Relaxed crystal structures

ScTiO3 (R3c), relaxed in r2SCAN:
{"group": "R3c", "cell": {"a": 5.239, "c": 13.917}, "sites": [["Sc", "6a", 0, 0, 0.29], ["Ti", "6a", 0, 0, -0.0043], ["O", "18b", 0.0413, 0.3541, 0.064]]}

LaTiO3 (R-3c), relaxed in r2SCAN:
{"group": "R-3c", "cell": {"a": 5.668, "c": 13.328}, "sites": [["La", "6a", 0, 0, 0.25], ["Ti", "6b", 0, 0, 0], ["O", "18e", 0.5715, 0, 0.25]]}

LaTiO3 (Imma), relaxed in r2SCAN:
{"group": "Imma", "cell": {"a": 5.561, "b": 7.858, "c": 5.655}, "sites": [["La", "4e", 0, 0.25, 0.4918], ["Ti", "4a", 0, 0, 0], ["O", "4e", 0, 0.25, 0.9184], ["O", "8g", 0.25, 0.0443, 0.25]]}

AcTiO3 (R-3c), relaxed in r2SCAN:
{"group": "R-3c", "cell": {"a": 5.7, "c": 13.758}, "sites": [["Ac", "6a", 0, 0, 0.25], ["Ti", "6b", 0, 0, 0], ["O", "18e", 0.5445, 0, 0.25]]}

AcTcO3 (R-3c), relaxed in r2SCAN:
{"group": "R-3c", "cell": {"a": 5.863, "c": 13.358}, "sites": [["Ac", "6a", 0, 0, 0.25], ["Tc", "6b", 0, 0, 0], ["O", "18e", 0.5699, 0, 0.25]]}

ScTiO3 (R-3), no spin, relaxed in r2SCAN:
{"group": "R-3", "cell": {"a": 5.188, "c": 14.168}, "sites": [["Sc", "6c", 0, 0, 0.3559], ["Ti", "6c", 0, 0, 0.1516], ["O", "18f", 0.309, 0.0122, 0.2479]]}
